Relaxed surfaces of MgTeO4 (Cmmm)

Miller indices refer to the conventional cell with roughly a = 6.3 Å, b = 6.8 Å, c = 3.1 Å. A slab's termination, or an adsorbate's site, needn't be the most stable one. Unless it was free, the lattice is the bulk crystal's, which may come from another functional.

A (010) slab (5 Mg, 20 O and 5 Te atoms), relaxed in r2SCAN:
30
Lattice="3.0706 0 0 0 6.3445 0 0 0 30.5599" pbc="T T F"
O 0 0 7.095
Te 1.535 0 8.327
O 1.535 1.878 8.348
O 1.535 4.467 8.348
Mg 0 3.172 8.551
O 0 0 9.65
O 0 3.172 10.607
Mg 0 0 11.801
O 1.535 1.322 11.858
Te 1.535 3.172 11.882
O 1.535 5.022 11.858
O 0 3.172 13.147
O 0 0 14.002
Te 1.535 0 15.28
O 1.535 1.856 15.28
Mg 0 3.172 15.28
O 1.535 4.489 15.28
O 0 0 16.558
O 0 3.172 17.413
O 1.535 1.322 18.702
Te 1.535 3.172 18.678
O 1.535 5.022 18.702
Mg 0 0 18.759
O 0 3.172 19.953
O 0 0 20.91
Mg 0 3.172 22.009
Te 1.535 0 22.233
O 1.535 1.878 22.212
O 1.535 4.467 22.212
O 0 0 23.465
